Relaxed structures: Pa-3 RuTe2(100) on P-3m1 HfSe2(0001)

3 cells of RuTe2(100) on 10 of HfSe2(0001), with [010] along [1-100]; the film is strained by +1.4% and −2.5% in the plane and +0.4% along its normal. The learned potential PET-MAD placed the film on the substrate, for up to three pairs of terminations. DFT then relaxed up to 6 Å on each side of the interface, with the rest of the substrate held and the rest of the film rigid, and the same atoms of each slab alone.

The interface (40 Hf, 42 Ru, 80 Se and 84 Te atoms), relaxed in r2SCAN+rVV10:
246
Lattice="0 6.5034 0 -18.7739 0 0 0 0 60.48" pbc="T T F"
Se -16.899 1.083 7.327
Se -13.144 1.083 7.327
Se -9.389 1.083 7.327
Se -5.635 1.083 7.327
Se -1.88 1.083 7.327
Se -15.022 4.334 7.327
Se -11.267 4.334 7.327
Se -7.512 4.334 7.327
Se -3.757 4.334 7.327
Se -0.003 4.334 7.327
Hf -16.901 3.245 8.881
Hf -13.146 3.245 8.881
Hf -9.391 3.245 8.881
Hf -5.636 3.245 8.881
Hf -1.881 3.245 8.881
Hf -15.023 6.497 8.881
Hf -11.268 6.497 8.881
Hf -7.514 6.497 8.881
Hf -3.759 6.497 8.881
Hf -0.004 6.497 8.881
Se -15.021 2.17 10.432
Se -11.266 2.17 10.432
Se -7.511 2.17 10.432
Se -3.756 2.17 10.432
Se -0.002 2.17 10.432
Se -16.898 5.422 10.432
Se -13.143 5.422 10.432
Se -9.389 5.422 10.432
Se -5.634 5.422 10.432
Se -1.879 5.422 10.432
Se -16.896 1.084 13.539
Se -13.142 1.084 13.539
Se -9.387 1.084 13.539
Se -5.632 1.084 13.539
Se -1.877 1.084 13.539
Se -15.019 4.336 13.539
Se -11.264 4.336 13.539
Se -7.51 4.336 13.539
Se -3.755 4.336 13.539
Se 0 4.336 13.539
Hf -15.019 0 15.094
Hf -11.264 0 15.094
Hf -7.51 0 15.094
Hf -3.755 0 15.094
Hf 0 0 15.094
Hf -16.896 3.252 15.094
Hf -13.142 3.252 15.094
Hf -9.387 3.252 15.094
Hf -5.632 3.252 15.094
Hf -1.877 3.252 15.094
Se -15.019 2.168 16.649
Se -11.264 2.168 16.649
Se -7.51 2.168 16.649
Se -3.755 2.168 16.649
Se 0 2.168 16.649
Se -16.896 5.419 16.649
Se -13.142 5.419 16.649
Se -9.387 5.419 16.649
Se -5.632 5.419 16.649
Se -1.877 5.419 16.649
Se -16.896 1.084 19.729
Se -13.142 1.084 19.729
Se -9.387 1.084 19.729
Se -5.632 1.084 19.729
Se -1.877 1.084 19.729
Se -15.019 4.336 19.729
Se -11.264 4.336 19.729
Se -7.51 4.336 19.729
Se -3.755 4.336 19.729
Se 0 4.336 19.729
Hf -15.019 0 21.284
Hf -11.264 0 21.284
Hf -7.51 0 21.284
Hf -3.755 0 21.284
Hf 0 0 21.284
Hf -16.896 3.252 21.284
Hf -13.142 3.252 21.284
Hf -9.387 3.252 21.284
Hf -5.632 3.252 21.284
Hf -1.877 3.252 21.284
Se -15.019 2.168 22.839
Se -11.264 2.168 22.839
Se -7.51 2.168 22.839
Se -3.755 2.168 22.839
Se 0 2.168 22.839
Se -16.896 5.419 22.839
Se -13.142 5.419 22.839
Se -9.387 5.419 22.839
Se -5.632 5.419 22.839
Se -1.877 5.419 22.839
Se -16.887 1.093 25.887
Se -13.141 1.085 25.895
Se -9.378 1.092 25.878
Se -5.616 1.09 25.896
Se -1.881 1.093 25.891
Se -15.013 4.319 25.911
Se -11.265 4.317 25.904
Se -7.487 4.321 25.904
Se -3.749 4.322 25.913
Se -0.002 4.323 25.899
Hf -18.771 0.005 27.421
Hf -7.498 0.001 27.432
Hf -9.377 3.245 27.444
Hf -11.256 6.501 27.435
Hf -16.894 3.247 27.46
Hf -13.137 3.233 27.472
Hf -5.622 3.239 27.477
Hf -1.873 3.248 27.469
Hf -15.017 6.495 27.452
Hf -3.747 6.497 27.457
Se -18.769 2.164 29.028
Se -15.021 2.151 29.047
Se -11.245 2.153 29.035
Se -7.511 2.158 29.034
Se -16.909 5.424 28.979
Se -13.135 5.409 28.987
Se -9.373 5.429 28.959
Se -5.621 5.414 28.998
Se -1.864 5.427 28.992
Se -3.744 2.156 29.057
Te -3.333 4.899 32.239
Te -15.813 4.917 32.282
Te -9.595 4.899 32.297
Te -12.71 6.431 32.284
Te -6.469 6.418 32.253
Te -0.182 6.393 32.253
Ru -16.706 0.733 33.188
Ru -10.452 0.734 33.201
Ru -4.199 0.727 33.17
Ru -13.574 4.089 33.206
Ru -7.326 4.084 33.188
Ru -1.067 4.078 33.176
Te -14.342 1.631 33.84
Te -8.08 1.622 33.83
Te -1.826 1.61 33.804
Te -17.471 3.194 33.817
Te -11.215 3.188 33.848
Te -4.953 3.193 33.814
Te -1.824 4.869 35.443
Te -4.95 6.444 35.442
Te -14.339 4.875 35.466
Te -8.079 4.871 35.457
Te -17.468 6.446 35.451
Te -11.209 6.444 35.464
Ru -1.03 0.778 36.249
Ru -13.547 0.783 36.265
Ru -7.285 0.78 36.258
Ru -16.676 4.033 36.257
Ru -10.416 4.031 36.268
Ru -4.158 4.032 36.252
Te -15.9 1.618 37.093
Te -9.635 1.617 37.096
Te -3.381 1.615 37.085
Te -12.768 3.195 37.098
Te -6.507 3.195 37.091
Te -0.255 3.195 37.087
Te -15.899 4.863 38.659
Te -9.641 4.863 38.659
Te -3.383 4.863 38.659
Te -12.769 6.45 38.655
Te -6.511 6.45 38.655
Te -0.253 6.45 38.655
Ru -16.678 0.78 39.483
Ru -10.421 0.78 39.483
Ru -4.163 0.78 39.483
Ru -13.551 4.03 39.485
Ru -7.293 4.03 39.485
Ru -1.035 4.03 39.485
Te -14.325 1.605 40.308
Te -8.068 1.605 40.308
Te -1.81 1.605 40.308
Te -17.459 3.198 40.309
Te -11.201 3.198 40.309
Te -4.943 3.198 40.309
Te -14.33 4.858 41.881
Te -8.072 4.858 41.881
Te -1.814 4.858 41.881
Te -17.457 6.448 41.88
Te -11.199 6.448 41.88
Te -4.941 6.448 41.88
Ru -13.548 0.773 42.704
Ru -7.29 0.773 42.704
Ru -1.032 0.773 42.704
Ru -16.679 4.03 42.707
Ru -10.421 4.03 42.707
Ru -4.163 4.03 42.707
Te -15.897 1.61 43.531
Te -9.639 1.61 43.531
Te -3.381 1.61 43.531
Te -12.772 3.2 43.532
Te -6.514 3.2 43.532
Te -0.257 3.2 43.532
Te -15.899 4.863 45.104
Te -9.641 4.863 45.104
Te -3.383 4.863 45.104
Te -12.769 6.45 45.1
Te -6.511 6.45 45.1
Te -0.253 6.45 45.1
Ru -16.678 0.78 45.928
Ru -10.421 0.78 45.928
Ru -4.163 0.78 45.928
Ru -13.551 4.03 45.93
Ru -7.293 4.03 45.93
Ru -1.035 4.03 45.93
Te -14.325 1.605 46.753
Te -8.068 1.605 46.753
Te -1.81 1.605 46.753
Te -17.459 3.198 46.754
Te -11.201 3.198 46.754
Te -4.943 3.198 46.754
Te -14.33 4.858 48.326
Te -8.072 4.858 48.326
Te -1.814 4.858 48.326
Te -17.457 6.448 48.326
Te -11.199 6.448 48.326
Te -4.941 6.448 48.326
Ru -13.55 0.779 49.149
Ru -7.292 0.779 49.149
Ru -1.035 0.779 49.149
Ru -16.679 4.021 49.15
Ru -10.421 4.021 49.15
Ru -4.163 4.021 49.15
Te -15.876 1.632 49.947
Te -9.618 1.632 49.947
Te -3.36 1.632 49.947
Te -12.745 3.172 49.949
Te -6.487 3.172 49.949
Te -0.229 3.172 49.949
Te -15.872 4.864 51.62
Te -9.614 4.864 51.62
Te -3.356 4.864 51.62
Te -12.74 6.442 51.616
Te -6.482 6.442 51.616
Te -0.224 6.442 51.616
Ru -16.617 0.851 52.214
Ru -10.359 0.851 52.214
Ru -4.101 0.851 52.214
Ru -13.49 3.952 52.216
Ru -7.232 3.952 52.216
Ru -0.974 3.952 52.216
Te -14.344 1.64 53.201
Te -8.086 1.64 53.201
Te -1.828 1.64 53.201
Te -17.477 3.16 53.202
Te -11.219 3.16 53.202
Te -4.961 3.16 53.202

The strained slab of Pa-3 RuTe2(100) alone (42 Ru and 84 Te atoms), relaxed in r2SCAN+rVV10:
126
Lattice="0 6.5034 0 -18.7739 0 0 0 0 34.56" pbc="T T F"
Te -15.841 4.905 6.819
Te -9.583 4.905 6.819
Te -3.325 4.905 6.819
Te -12.712 6.409 6.818
Te -6.454 6.409 6.818
Te -0.196 6.409 6.818
Ru -16.711 0.727 7.764
Ru -10.453 0.727 7.764
Ru -4.195 0.727 7.764
Ru -13.582 4.084 7.765
Ru -7.324 4.084 7.765
Ru -1.066 4.084 7.765
Te -14.339 1.614 8.398
Te -8.081 1.614 8.398
Te -1.823 1.614 8.398
Te -17.468 3.197 8.398
Te -11.21 3.197 8.398
Te -4.952 3.197 8.398
Te -14.335 4.87 10.029
Te -8.077 4.87 10.029
Te -1.819 4.87 10.029
Te -17.464 6.444 10.028
Te -11.206 6.444 10.029
Te -4.948 6.444 10.029
Ru -13.54 0.778 10.831
Ru -7.283 0.778 10.831
Ru -1.025 0.778 10.831
Ru -16.67 4.033 10.832
Ru -10.412 4.033 10.832
Ru -4.154 4.033 10.832
Te -15.892 1.617 11.665
Te -9.634 1.617 11.665
Te -3.376 1.617 11.666
Te -12.763 3.194 11.666
Te -6.505 3.194 11.666
Te -0.247 3.194 11.666
Te -15.894 4.863 13.233
Te -9.636 4.863 13.233
Te -3.378 4.863 13.233
Te -12.763 6.45 13.229
Te -6.505 6.45 13.229
Te -0.247 6.45 13.229
Ru -16.673 0.779 14.057
Ru -10.415 0.779 14.057
Ru -4.157 0.779 14.057
Ru -13.545 4.03 14.059
Ru -7.287 4.03 14.059
Ru -1.03 4.03 14.059
Te -14.32 1.605 14.882
Te -8.062 1.605 14.882
Te -1.804 1.605 14.882
Te -17.453 3.197 14.883
Te -11.195 3.197 14.883
Te -4.937 3.197 14.883
Te -14.325 4.858 16.455
Te -8.067 4.858 16.455
Te -1.809 4.858 16.455
Te -17.451 6.448 16.455
Te -11.193 6.448 16.455
Te -4.936 6.448 16.455
Ru -13.543 0.773 17.278
Ru -7.285 0.773 17.278
Ru -1.027 0.773 17.278
Ru -16.674 4.03 17.281
Ru -10.416 4.03 17.281
Ru -4.158 4.03 17.281
Te -15.891 1.609 18.105
Te -9.633 1.609 18.105
Te -3.375 1.609 18.105
Te -12.767 3.2 18.107
Te -6.509 3.2 18.107
Te -0.251 3.2 18.107
Te -15.894 4.863 19.679
Te -9.636 4.863 19.679
Te -3.378 4.863 19.679
Te -12.763 6.45 19.675
Te -6.505 6.45 19.675
Te -0.247 6.45 19.675
Ru -16.673 0.779 20.502
Ru -10.415 0.779 20.502
Ru -4.157 0.779 20.502
Ru -13.545 4.03 20.504
Ru -7.287 4.03 20.504
Ru -1.03 4.03 20.504
Te -14.32 1.605 21.328
Te -8.062 1.605 21.328
Te -1.804 1.605 21.328
Te -17.453 3.197 21.328
Te -11.195 3.197 21.328
Te -4.937 3.197 21.328
Te -14.325 4.858 22.901
Te -8.067 4.858 22.901
Te -1.809 4.858 22.901
Te -17.451 6.448 22.9
Te -11.193 6.448 22.9
Te -4.936 6.448 22.9
Ru -13.545 0.779 23.724
Ru -7.287 0.779 23.724
Ru -1.029 0.779 23.724
Ru -16.674 4.021 23.725
Ru -10.416 4.021 23.725
Ru -4.158 4.021 23.725
Te -15.87 1.632 24.522
Te -9.612 1.632 24.522
Te -3.354 1.632 24.522
Te -12.74 3.171 24.524
Te -6.482 3.171 24.524
Te -0.224 3.171 24.524
Te -15.867 4.864 26.194
Te -9.609 4.864 26.194
Te -3.351 4.864 26.194
Te -12.735 6.442 26.19
Te -6.477 6.442 26.19
Te -0.219 6.442 26.19
Ru -16.611 0.851 26.788
Ru -10.353 0.851 26.788
Ru -4.095 0.851 26.788
Ru -13.485 3.952 26.79
Ru -7.227 3.952 26.79
Ru -0.969 3.952 26.79
Te -14.338 1.639 27.775
Te -8.08 1.639 27.775
Te -1.822 1.639 27.775
Te -17.471 3.16 27.777
Te -11.213 3.16 27.777
Te -4.955 3.16 27.777
